Relaxed point defects in YSc3O6 (Ia-3)

Each is one defect in a periodic cell, named by the atoms that it adds and removes. Nearby atoms may have rearranged, and its site needn't be the most stable one. Unless it was free, the lattice is the bulk crystal's, which may come from another functional.

Fe in place of one Sc atom (FeO48Sc23Y8, charge +1, atomic moments summing to 3.9 μB), loosely relaxed in r2SCAN:
80
Lattice="0 0 -10.0318 0 10.0318 0 10.0318 0 0" pbc="T T T"
Y 0.041 0.026 -9.997
Sc 2.497 7.843 -10.025
O 6.509 3.702 -9
O 1.488 6.341 -9.006
O 8.57 8.724 -9.013
O 3.347 1.182 -8.872
O 9.001 1.492 -8.702
O 1.017 3.546 -8.716
O 6.012 6.529 -8.726
O 3.978 8.625 -8.649
O 6.314 1.032 -8.548
O 3.696 3.944 -8.548
O 8.701 6.054 -8.549
O 1.381 9.023 -8.506
Sc 5.049 2.527 -7.796
Sc 0.015 7.528 -7.83
Sc 7.828 -0.001 -7.526
Sc 2.204 5.011 -7.526
Sc 7.236 5.016 -7.526
Fe 2.891 10.016 -7.531
Sc 0.023 2.498 -7.226
Sc 5.048 7.504 -7.235
O 1.416 0.977 -6.568
O 8.71 3.977 -6.512
O 3.695 6.081 -6.501
O 6.314 9.002 -6.501
O 4.011 1.445 -6.363
O 8.999 8.538 -6.351
O 6.032 3.521 -6.325
O 1.017 6.483 -6.338
O 3.35 8.847 -6.164
O 6.508 6.335 -6.052
O 8.59 1.306 -6.04
O 1.489 3.676 -6.048
Y 0.053 9.998 -5.059
Sc 2.519 2.188 -5.027
Sc 7.539 2.796 -5.018
Y 5.024 5.031 -5.008
Y 10.021 4.997 -5.022
Sc 2.462 7.195 -5.009
Sc 7.534 7.829 -5.012
Y 5.006 10.02 -5.008
O 6.488 1.307 -4.01
O 3.535 3.696 -3.999
O 8.549 6.335 -3.993
O 1.509 8.694 -3.981
O 1.025 1.48 -3.726
O 9.004 3.519 -3.697
O 3.98 6.526 -3.707
O 6.039 8.541 -3.693
O 3.693 1.016 -3.538
O 6.336 3.988 -3.534
O 1.324 6.036 -3.547
O 8.724 9.017 -3.55
Sc 5.015 2.506 -2.823
Sc 10.022 7.53 -2.809
Sc 2.2 -0.001 -2.51
Sc 7.227 0 -2.51
Sc 2.812 5.015 -2.508
Sc 7.825 5.015 -2.51
Sc 10.023 2.496 -2.215
Sc 5.011 7.527 -2.194
O 8.721 1.015 -1.473
O 1.323 3.99 -1.475
O 6.332 6.043 -1.488
O 3.686 9.011 -1.464
O 6.038 1.495 -1.322
O 3.979 3.504 -1.31
O 9.001 6.51 -1.326
O 1.02 8.547 -1.301
O 1.505 1.331 -1.039
O 8.548 3.694 -1.031
O 3.531 6.337 -1.016
O 6.478 8.727 -1.006
Y 5.003 0.025 -0.011
Sc 7.534 2.206 -0.004
Sc 2.461 2.829 -0.01
Y 5.021 4.999 -0.009
Y 10.017 5.027 0
Sc 7.531 7.234 -0.006

Fe in place of one Sc atom (FeO48Sc23Y8, charge +3), loosely relaxed in r2SCAN:
80
Lattice="0 0 -10.0318 0 10.0318 0 10.0318 0 0" pbc="T T T"
Y 0.022 0.028 -10.012
Y 5.028 0.001 -10.004
Sc 7.533 2.22 -10.024
O 6.511 3.697 -8.972
O 1.471 6.404 -8.975
O 8.618 8.715 -8.988
O 3.232 1.103 -8.767
O 8.998 1.492 -8.702
O 1.007 3.58 -8.711
O 6.032 6.514 -8.733
O 3.972 8.618 -8.646
O 6.31 1.035 -8.522
O 3.692 3.9 -8.533
O 8.71 6.057 -8.521
O 1.461 9.119 -8.422
Sc 5.083 2.534 -7.753
Sc 10.003 7.498 -7.787
Fe 2.718 0.016 -7.505
Sc 7.841 -0.001 -7.512
Sc 2.196 5.017 -7.514
Sc 7.242 5.018 -7.517
Sc 5.088 7.495 -7.28
Sc 10.001 2.543 -7.237
O 1.45 0.925 -6.611
O 8.705 3.979 -6.502
O 3.694 6.13 -6.492
O 6.307 8.997 -6.505
O 3.951 1.391 -6.397
O 6.022 3.506 -6.294
O 1.009 6.457 -6.318
O 9 8.546 -6.321
O 3.227 8.925 -6.276
O 1.473 3.639 -6.056
O 6.514 6.331 -6.056
O 8.618 1.321 -6.04
Y 5.029 0.005 -5.024
Sc 2.544 2.208 -4.989
Sc 7.536 2.799 -4.994
Y 5.036 5.048 -4.991
Y 10.02 4.979 -4.995
Sc 2.439 7.16 -4.971
Sc 7.532 7.812 -5.004
Y 0.022 10.011 -5.011
O 6.494 1.297 -4.014
O 3.537 3.704 -3.999
O 8.555 6.331 -3.978
O 1.559 8.719 -4.007
O 1.043 1.489 -3.71
O 9.001 3.507 -3.68
O 3.977 6.528 -3.69
O 6.047 8.552 -3.688
O 3.712 1.021 -3.548
O 6.338 3.983 -3.518
O 1.33 6.046 -3.534
O 8.741 9.019 -3.53
Sc 5.024 2.507 -2.808
Sc 10.015 7.52 -2.783
Sc 2.241 0.004 -2.501
Sc 7.223 0.002 -2.497
Sc 2.832 5.018 -2.5
Sc 7.818 5.018 -2.497
Sc 10.017 2.516 -2.21
Sc 5.023 7.532 -2.191
O 8.742 1.017 -1.467
O 1.333 3.994 -1.461
O 6.335 6.054 -1.475
O 3.71 9.018 -1.452
O 6.045 1.485 -1.309
O 3.974 3.507 -1.306
O 9 6.533 -1.314
O 1.043 8.556 -1.291
O 1.553 1.319 -0.996
O 8.554 3.704 -1.015
O 3.538 6.333 -1.002
O 6.493 8.738 -0.983
Sc 2.437 2.872 -0.027
Y 5.035 4.984 -0.005
Y 10.02 5.056 -0.002
Sc 7.536 7.24 -0.001
Sc 2.548 7.832 -0.005

Fe in place of one Sc atom (FeO48Sc23Y8, charge -3, atomic moments summing to 2.3 μB), loosely relaxed in r2SCAN:
80
Lattice="0 0 -10.0318 0 10.0318 0 10.0318 0 0" pbc="T T T"
Sc 2.546 2.801 -10.003
Y 0.002 4.989 -10.023
Y 5.019 5.06 -10.005
Sc 7.55 7.219 -10.019
Y 0.056 0.078 -9.946
Y 4.969 9.968 -9.943
O 3.684 1.449 -9.119
O 1.535 6.244 -9.072
O 6.486 3.692 -9.028
O 8.557 8.73 -9.007
O 4.131 8.231 -8.902
O 1.386 8.776 -8.755
O 8.91 1.588 -8.748
O 1.035 3.53 -8.698
O 6.145 6.446 -8.684
O 6.335 0.996 -8.526
O 3.702 4.042 -8.545
O 8.761 6.04 -8.539
Sc 4.979 2.489 -7.842
Sc 0.024 7.561 -7.793
Sc 2.201 5.014 -7.528
Sc 7.237 5.016 -7.525
Fe 1.7 10.023 -7.515
Sc 7.847 10.03 -7.523
Sc 0.028 2.467 -7.253
Sc 4.977 7.539 -7.215
O 8.757 3.989 -6.508
O 3.699 5.996 -6.506
O 6.33 9.028 -6.528
O 6.14 3.587 -6.366
O 1.033 6.496 -6.351
O 1.381 1.249 -6.286
O 8.91 8.443 -6.299
O 4.126 1.793 -6.156
O 8.554 1.298 -6.042
O 1.531 3.783 -5.983
O 6.49 6.339 -6.018
O 3.666 8.595 -5.954
Y 4.97 0.06 -5.112
Sc 2.543 7.234 -5.054
Y 0.047 9.954 -5.095
Sc 2.544 2.262 -4.953
Sc 7.55 2.812 -5.035
Y -0.001 5.036 -5.021
Y 5.015 4.976 -5.049
Sc 7.477 7.835 -4.998
O 6.516 1.336 -3.997
O 8.52 6.334 -3.98
O 1.497 8.689 -3.982
O 3.559 3.725 -3.926
O 0.995 1.442 -3.652
O 9.022 3.531 -3.7
O 4.026 6.487 -3.714
O 6.009 8.608 -3.695
O 3.693 1.031 -3.505
O 6.346 3.986 -3.531
O 1.314 6.04 -3.511
O 8.706 9.009 -3.537
Sc 5.027 2.488 -2.793
Sc 0 7.549 -2.816
Sc 2.173 0.001 -2.508
Sc 7.205 0.002 -2.509
Sc 2.815 5.015 -2.51
Sc 7.833 5.013 -2.512
Sc 10.03 2.479 -2.2
Sc 5.024 7.541 -2.225
O 8.706 1.021 -1.472
O 1.315 3.988 -1.508
O 6.35 6.045 -1.494
O 3.692 9.001 -1.518
O 0.996 8.588 -1.362
O 6.011 1.423 -1.324
O 4.027 3.55 -1.307
O 9.023 6.492 -1.317
O 3.558 6.306 -1.098
O 1.497 1.343 -1.032
O 8.523 3.696 -1.037
O 6.521 8.699 -1.025
Sc 2.545 7.766 -0.066
Sc 7.477 2.198 -0.018

Fe in place of one Sc atom (FeO96Sc47Y16, charge -1, atomic moments summing to 3.9 μB), relaxed in r2SCAN:
160
Lattice="-10.0318 -10.0318 0 -10.0318 0 -10.0318 0 -10.0318 -10.0318" pbc="T T T"
Y -20.029 -20.057 -20.033
O -11.515 -11.347 -19.047
O -14.021 -13.553 -18.744
O -16.365 -16.051 -18.576
Sc -12.845 -15.044 -17.557
Sc -12.224 -10.032 -17.556
Sc -15.04 -12.536 -17.247
Sc -10.006 -7.529 -17.24
O -16.365 -14.016 -16.532
O -13.722 -11.047 -16.531
O -8.699 -8.964 -16.519
O -13.996 -16.504 -16.382
O -11.051 -11.523 -16.376
O -16.015 -18.448 -16.297
O -18.571 -16.34 -16.066
O -13.564 -13.715 -16.069
O -11.514 -8.717 -16.064
Sc -12.543 -17.245 -15.053
Y -15.05 -15.054 -15.053
Y -9.996 -10.039 -15.079
Sc -7.526 -7.827 -15.068
Sc -17.551 -12.844 -15.045
Sc -12.532 -12.225 -15.047
Y -15.041 -10.03 -15.042
O -13.567 -18.741 -14.037
O -16.533 -16.363 -14.012
O -11.515 -13.725 -14.028
O -8.541 -11.363 -14.022
O -13.56 -8.71 -14.016
O -11.055 -16.534 -13.727
O -16.064 -13.557 -13.73
O -14.022 -11.518 -13.719
O -9.015 -8.562 -13.717
O -11.047 -6.497 -13.726
O -13.723 -16.068 -13.565
O -18.743 -14.019 -13.562
O -8.707 -14.027 -13.559
O -11.345 -11.049 -13.57
O -6.341 -9.018 -13.558
Sc -15.052 -17.561 -12.858
Sc -10.029 -12.539 -12.849
Sc -2.818 -10.024 -12.55
Sc -17.25 -15.048 -12.54
Sc -12.228 -15.048 -12.54
Sc -12.849 -10.04 -12.53
Sc -7.834 -10.032 -12.544
Sc -12.23 -5.016 -12.54
Sc -10.029 -17.557 -12.231
Sc -15.052 -12.535 -12.222
Sc -5.012 -12.532 -12.243
Sc -10.031 -7.532 -12.236
O -11.346 -19.046 -11.51
O -8.707 -16.069 -11.521
O -13.723 -14.028 -11.516
O -6.339 -11.056 -11.514
O -16.373 -11.046 -11.522
O -11.357 -9.013 -11.513
O -8.711 -6.046 -11.518
O -11.055 -13.562 -11.353
O -19.047 -11.502 -11.364
O -9.01 -11.521 -11.35
O -3.99 -8.546 -11.36
O -6.033 -6.507 -11.35
O -11.047 -3.536 -11.354
O -14.037 -8.564 -11.34
O -11.515 -16.371 -11.053
O -16.532 -13.732 -11.067
O -6.497 -13.724 -11.056
O -3.528 -11.354 -11.064
O -11.519 -6.344 -11.058
O -13.568 -11.355 -11.042
O -8.545 -8.714 -11.049
Sc -7.511 -17.255 -10.012
Y -10.023 -15.047 -10.036
Sc -12.543 -12.85 -10.026
Sc -17.558 -12.236 -10.013
Sc -7.52 -12.231 -10.035
Y -15.078 -10.048 -9.983
Y -10.032 -10.033 -10.033
Y -5.009 -10.035 -10.038
Sc -12.548 -7.838 -10.03
Sc -2.5 -7.839 -10.033
Sc -7.519 -7.22 -10.035
Y -15.04 -5.014 -10.032
Y -10.035 -5.026 -10.028
Y -5.018 -5.01 -10.027
Sc -12.53 -2.81 -10.034
O -8.544 -13.72 -9.011
O -11.514 -11.356 -9.007
O -16.539 -8.696 -8.988
O -6.495 -8.714 -9.012
O -13.554 -6.333 -9.017
O -3.531 -6.348 -9.011
O -8.539 -3.724 -9.014
O -16.019 -11.642 -8.779
O -9.001 -16.526 -8.706
O -13.997 -13.591 -8.699
O -6.035 -11.515 -8.709
O -11.052 -8.549 -8.709
O -1.019 -8.541 -8.704
O -9.006 -6.515 -8.71
O -11.353 -3.99 -8.555
O -8.701 -1.07 -8.562
O -11.34 -14.032 -8.542
O -8.706 -11.052 -8.547
O -13.721 -9.007 -8.541
O -3.69 -9.017 -8.549
O -6.333 -6.048 -8.547
Sc -10.031 -12.539 -7.833
Sc -15.065 -7.531 -7.822
Sc -5.009 -7.528 -7.833
Sc -10.007 -2.504 -7.84
Sc -7.827 -15.04 -7.523
Fe -17.245 -10.035 -7.527
Sc -12.231 -10.032 -7.524
Sc -7.211 -10.032 -7.524
Sc -7.827 -5.023 -7.525
Sc -2.812 -5.02 -7.522
Sc -10.031 -7.524 -7.215
Sc -5.033 -2.501 -7.226
O -13.721 -11.058 -6.507
O -8.706 -9.013 -6.502
O -11.339 -6.031 -6.506
O -1.321 -6.043 -6.493
O -6.332 -4.012 -6.503
O -9.006 -13.549 -6.338
O -11.052 -11.515 -6.339
O -6.035 -8.549 -6.338
O -3.989 -6.511 -6.335
O -9.001 -3.538 -6.342
O -6.506 -1.336 -6.059
O -6.495 -11.349 -6.036
O -11.515 -8.708 -6.041
O -8.543 -6.344 -6.037
O -3.523 -3.699 -6.032
Y -15.078 -10.015 -5.066
Y -10.035 -15.038 -5.02
Sc -12.549 -12.227 -5.018
Y -10.033 -10.031 -5.015
Sc -7.52 -7.833 -5.013
Sc -2.498 -7.222 -5.014
Y -10.023 -5.016 -5.012
Y -5.009 -5.018 -5.016
Sc -7.51 -2.809 -5.036
O -8.544 -11.35 -4
O -6.497 -6.34 -3.992
O -1.488 -3.688 -3.99
O -9.01 -8.543 -3.697
O -6.033 -3.532 -3.698
O -4.006 -1.467 -3.709
O -11.357 -11.051 -3.535
O -6.339 -9.008 -3.533
O -3.691 -6.045 -3.526
Sc -10.031 -12.532 -2.812
Sc -5.012 -7.532 -2.805
Sc -7.834 -10.032 -2.504
Sc -7.214 -5.016 -2.508
O -3.692 -3.988 -1.492
O -6.034 -6.5 -1.319
O -8.542 -8.702 -1.026

Fe in place of one Sc atom (FeO96Sc47Y16, charge -2, atomic moments summing to 3.1 μB), relaxed in r2SCAN:
160
Lattice="-10.0318 -10.0318 0 -10.0318 0 -10.0318 0 -10.0318 -10.0318" pbc="T T T"
Y -20.015 -20.05 -20.019
O -11.52 -11.34 -19.049
O -14.019 -13.547 -18.743
O -16.363 -16.023 -18.58
Sc -12.843 -15.045 -17.556
Sc -12.22 -10.032 -17.554
Sc -15.037 -12.537 -17.24
Sc -10.005 -7.525 -17.238
O -16.367 -14.012 -16.531
O -13.722 -11.045 -16.529
O -8.719 -8.947 -16.515
O -13.981 -16.494 -16.387
O -11.055 -11.526 -16.374
O -16.007 -18.382 -16.277
O -18.572 -16.325 -16.062
O -13.566 -13.715 -16.065
O -11.523 -8.72 -16.059
Sc -12.543 -17.238 -15.055
Y -15.057 -15.063 -15.059
Y -9.99 -10.043 -15.085
Sc -7.535 -7.824 -15.074
Sc -17.549 -12.845 -15.042
Sc -12.532 -12.225 -15.044
Y -15.042 -10.031 -15.038
O -13.56 -18.734 -14.039
O -16.54 -16.358 -14.005
O -11.516 -13.728 -14.027
O -8.541 -11.367 -14.022
O -13.561 -8.712 -14.015
O -11.054 -16.532 -13.722
O -16.061 -13.556 -13.732
O -14.026 -11.519 -13.717
O -9.022 -8.568 -13.708
O -11.041 -6.495 -13.725
O -13.726 -16.066 -13.567
O -18.743 -14.016 -13.56
O -8.709 -14.033 -13.55
O -11.349 -11.049 -13.569
O -6.339 -9.021 -13.562
Sc -15.058 -17.563 -12.865
Sc -10.028 -12.536 -12.855
Sc -7.832 -10.032 -12.555
Sc -2.825 -10.019 -12.557
Sc -17.248 -15.047 -12.538
Sc -12.233 -15.048 -12.539
Sc -12.857 -10.044 -12.521
Sc -12.224 -5.015 -12.538
Sc -10.028 -17.56 -12.223
Sc -15.059 -12.534 -12.213
Sc -5.009 -12.526 -12.249
Sc -10.03 -7.534 -12.233
O -11.348 -19.047 -11.507
O -8.709 -16.063 -11.529
O -13.726 -14.031 -11.511
O -6.337 -11.054 -11.515
O -16.371 -11.042 -11.517
O -11.356 -9.016 -11.512
O -8.71 -6.047 -11.517
O -11.054 -13.563 -11.355
O -19.053 -11.494 -11.367
O -9.01 -11.523 -11.352
O -3.993 -8.545 -11.361
O -11.041 -3.536 -11.352
O -14.038 -8.573 -11.338
O -6.029 -6.508 -11.346
O -11.515 -16.368 -11.051
O -16.539 -13.736 -11.072
O -6.496 -13.718 -11.053
O -3.527 -11.352 -11.064
O -11.521 -6.348 -11.059
O -13.56 -11.363 -11.04
O -8.541 -8.717 -11.048
Sc -7.496 -17.245 -10.017
Y -10.02 -15.049 -10.036
Sc -12.543 -12.858 -10.023
Sc -17.565 -12.236 -9.998
Sc -7.516 -12.226 -10.037
Y -15.08 -10.062 -9.95
Y -10.029 -10.033 -10.034
Y -5.009 -10.034 -10.04
Sc -12.555 -7.845 -10.028
Sc -2.5 -7.84 -10.035
Sc -7.517 -7.22 -10.036
Y -10.038 -5.033 -10.025
Y -5.025 -5.001 -10.019
Sc -12.523 -2.807 -10.032
O -8.544 -13.714 -9.015
O -11.507 -11.36 -9.009
O -6.495 -8.716 -9.012
O -16.491 -8.647 -9.041
O -13.548 -6.326 -9.025
O -3.533 -6.35 -9.012
O -8.538 -3.738 -9.015
O -15.997 -11.712 -8.807
O -9 -16.523 -8.708
O -13.98 -13.606 -8.69
O -6.03 -11.515 -8.707
O -11.042 -8.548 -8.712
O -1.024 -8.535 -8.703
O -9.004 -6.521 -8.709
O -11.353 -3.99 -8.558
O -8.713 -1.086 -8.561
O -11.329 -14.036 -8.537
O -8.702 -11.048 -8.548
O -13.703 -9.005 -8.535
O -3.69 -9.019 -8.55
O -6.335 -6.053 -8.546
Sc -10.027 -12.537 -7.835
Sc -15.073 -7.528 -7.838
Sc -5.006 -7.527 -7.838
Sc -9.999 -2.503 -7.839
Sc -7.831 -15.038 -7.527
Fe -17.212 -10 -7.506
Sc -12.219 -10.031 -7.524
Sc -7.206 -10.032 -7.523
Sc -7.83 -5.026 -7.519
Sc -2.812 -5.018 -7.522
Sc -10.027 -7.527 -7.212
Sc -5.043 -2.5 -7.211
O -13.703 -11.059 -6.513
O -8.701 -9.017 -6.499
O -11.329 -6.028 -6.509
O -1.323 -6.039 -6.484
O -6.329 -4.04 -6.501
O -9.005 -13.543 -6.337
O -11.042 -11.515 -6.336
O -6.03 -8.549 -6.339
O -3.988 -6.516 -6.335
O -8.999 -3.541 -6.338
O -6.495 -11.349 -6.035
O -11.509 -8.704 -6.038
O -8.543 -6.35 -6.031
O -3.517 -3.705 -6.022
O -6.457 -1.39 -6.007
Y -15.082 -10.001 -5.101
Y -10.039 -15.029 -5.02
Sc -12.556 -12.218 -5.019
Y -10.029 -10.031 -5.014
Sc -7.517 -7.838 -5.009
Sc -2.494 -7.222 -5.012
Y -10.02 -5.016 -5.011
Y -5.003 -5.023 -5.011
Sc -7.497 -2.817 -5.033
O -8.54 -11.347 -3.998
O -6.496 -6.345 -3.994
O -1.491 -3.683 -3.986
O -9.011 -8.541 -3.695
O -6.025 -3.546 -3.688
O -4.007 -1.458 -3.71
O -11.356 -11.047 -3.534
O -6.337 -9.009 -3.532
O -3.686 -6.049 -3.52
Sc -10.03 -12.528 -2.811
Sc -5.009 -7.536 -2.799
Sc -7.832 -10.032 -2.491
Sc -7.206 -5.015 -2.508
O -3.686 -3.982 -1.495
O -6.024 -6.484 -1.327
O -8.541 -8.696 -1.026
Y -5.002 -5.006 -0.004

Fe in place of one Sc atom (FeO96Sc47Y16, atomic moments summing to 4.8 μB), relaxed in r2SCAN:
160
Lattice="-10.0318 -10.0318 0 -10.0318 0 -10.0318 0 -10.0318 -10.0318" pbc="T T T"
O -11.491 -11.35 -19.041
O -14.019 -13.559 -18.742
O -16.369 -16.084 -18.582
Sc -12.843 -15.047 -17.555
Sc -12.224 -10.031 -17.556
Sc -10.017 -7.528 -17.254
Sc -15.043 -12.539 -17.246
O -8.665 -9.035 -16.569
O -16.366 -14.028 -16.536
O -13.719 -11.051 -16.534
O -14.02 -16.529 -16.372
O -11.047 -11.519 -16.37
O -16.059 -18.543 -16.349
O -18.58 -16.379 -16.071
O -13.557 -13.723 -16.069
O -11.492 -8.714 -16.069
Y -10.003 -10.043 -15.061
Sc -12.542 -17.25 -15.05
Y -15.043 -15.05 -15.046
Sc -17.552 -12.849 -15.047
Sc -12.535 -12.229 -15.046
Y -15.044 -10.032 -15.044
Sc -7.51 -7.832 -15.049
O -13.567 -18.747 -14.037
O -16.532 -16.368 -14.024
O -11.513 -13.725 -14.025
O -8.535 -11.356 -14.022
O -13.556 -8.711 -14.024
O -11.053 -16.537 -13.726
O -16.066 -13.559 -13.725
O -14.02 -11.519 -13.722
O -9.01 -8.549 -13.737
O -11.052 -6.5 -13.726
O -13.722 -16.073 -13.559
O -18.741 -14.025 -13.56
O -8.705 -14.023 -13.569
O -11.342 -11.046 -13.569
O -6.338 -9.017 -13.561
Sc -15.047 -17.562 -12.855
Sc -10.028 -12.537 -12.847
Sc -17.245 -15.048 -12.54
Sc -12.23 -15.048 -12.539
Sc -12.848 -10.034 -12.534
Sc -7.831 -10.03 -12.538
Sc -2.817 -10.03 -12.547
Sc -12.231 -5.016 -12.539
Sc -10.028 -17.558 -12.233
Sc -15.047 -12.534 -12.225
Sc -5.015 -12.536 -12.232
Sc -10.033 -7.526 -12.236
O -11.343 -19.049 -11.511
O -8.705 -16.072 -11.511
O -13.722 -14.023 -11.52
O -6.338 -11.053 -11.516
O -16.371 -11.048 -11.517
O -11.355 -9.009 -11.516
O -8.71 -6.039 -11.52
O -11.053 -13.558 -11.354
O -9.008 -11.518 -11.351
O -3.988 -8.545 -11.357
O -6.034 -6.504 -11.355
O -11.052 -3.53 -11.353
O -19.042 -11.515 -11.342
O -14.035 -8.548 -11.347
O -11.512 -16.371 -11.055
O -16.532 -13.728 -11.055
O -6.5 -13.728 -11.056
O -3.524 -11.353 -11.056
O -8.546 -8.708 -11.056
O -11.519 -6.338 -11.053
O -13.567 -11.349 -11.042
Sc -7.525 -17.263 -10.019
Y -15.043 -15.047 -10.034
Y -10.03 -15.043 -10.033
Sc -12.541 -12.845 -10.029
Sc -17.542 -12.232 -10.03
Sc -7.521 -12.232 -10.031
Y -20.036 -10.019 -10.018
Y -15.065 -10.033 -10.008
Y -10.032 -10.03 -10.03
Y -5.013 -10.032 -10.036
Sc -12.544 -7.833 -10.03
Sc -2.503 -7.834 -10.035
Sc -7.52 -7.215 -10.034
Y -15.043 -5.017 -10.03
Y -10.032 -5.017 -10.033
Sc -12.531 -2.811 -10.032
O -8.54 -13.728 -9.008
O -11.515 -11.353 -9.008
O -6.498 -8.71 -9.011
O -13.56 -6.336 -9.008
O -3.524 -6.34 -9.011
O -8.549 -3.685 -9.008
O -16.591 -8.758 -8.939
O -9.008 -16.534 -8.714
O -14.021 -13.566 -8.708
O -16.06 -11.55 -8.729
O -6.033 -11.518 -8.71
O -11.055 -8.545 -8.709
O -1.015 -8.543 -8.709
O -9.005 -6.499 -8.71
O -11.349 -14.026 -8.544
O -8.707 -11.054 -8.545
O -13.731 -9.008 -8.542
O -3.687 -9.013 -8.547
O -6.334 -6.036 -8.544
O -11.345 -3.987 -8.54
O -8.666 -0.998 -8.511
Sc -10.029 -12.54 -7.83
Sc -15.052 -7.53 -7.816
Sc -5.011 -7.524 -7.834
Sc -10.017 -2.505 -7.824
Sc -7.827 -15.054 -7.523
Fe -17.294 -10.034 -7.525
Sc -12.234 -10.031 -7.524
Sc -7.212 -10.032 -7.523
Sc -7.827 -5.011 -7.526
Sc -2.811 -5.017 -7.524
Sc -10.029 -7.524 -7.217
Sc -5.02 -2.501 -7.232
O -13.731 -11.056 -6.507
O -8.707 -9.01 -6.502
O -11.349 -6.038 -6.503
O -1.314 -6.046 -6.507
O -6.337 -3.98 -6.498
O -9.005 -13.565 -6.338
O -11.055 -11.518 -6.339
O -6.033 -8.545 -6.338
O -3.987 -6.506 -6.337
O -9.008 -3.531 -6.334
O -6.558 -1.274 -6.108
O -6.498 -11.354 -6.037
O -11.515 -8.71 -6.039
O -8.539 -6.336 -6.04
O -3.529 -3.695 -6.04
Sc -12.544 -12.23 -5.018
Y -15.065 -10.029 -5.04
Y -10.031 -10.033 -5.017
Sc -7.521 -7.832 -5.016
Sc -2.499 -7.221 -5.015
Y -10.03 -5.021 -5.015
Y -5.011 -5.015 -5.018
Y 0 -5.015 -5.015
Sc -7.525 -2.801 -5.03
O -8.545 -11.356 -3.992
O -6.499 -6.336 -3.991
O -1.487 -3.693 -3.994
O -9.008 -8.547 -3.696
O -6.04 -3.519 -3.704
O -4.003 -1.485 -3.702
O -11.355 -11.054 -3.532
O -6.337 -9.011 -3.531
O -3.693 -6.039 -3.53
Sc -10.032 -12.537 -2.812
Sc -5.014 -7.528 -2.815
Sc -7.831 -10.034 -2.51
Sc -7.217 -5.016 -2.508
O -3.693 -3.993 -1.486
O -6.04 -6.512 -1.313
O -8.536 -8.708 -1.026
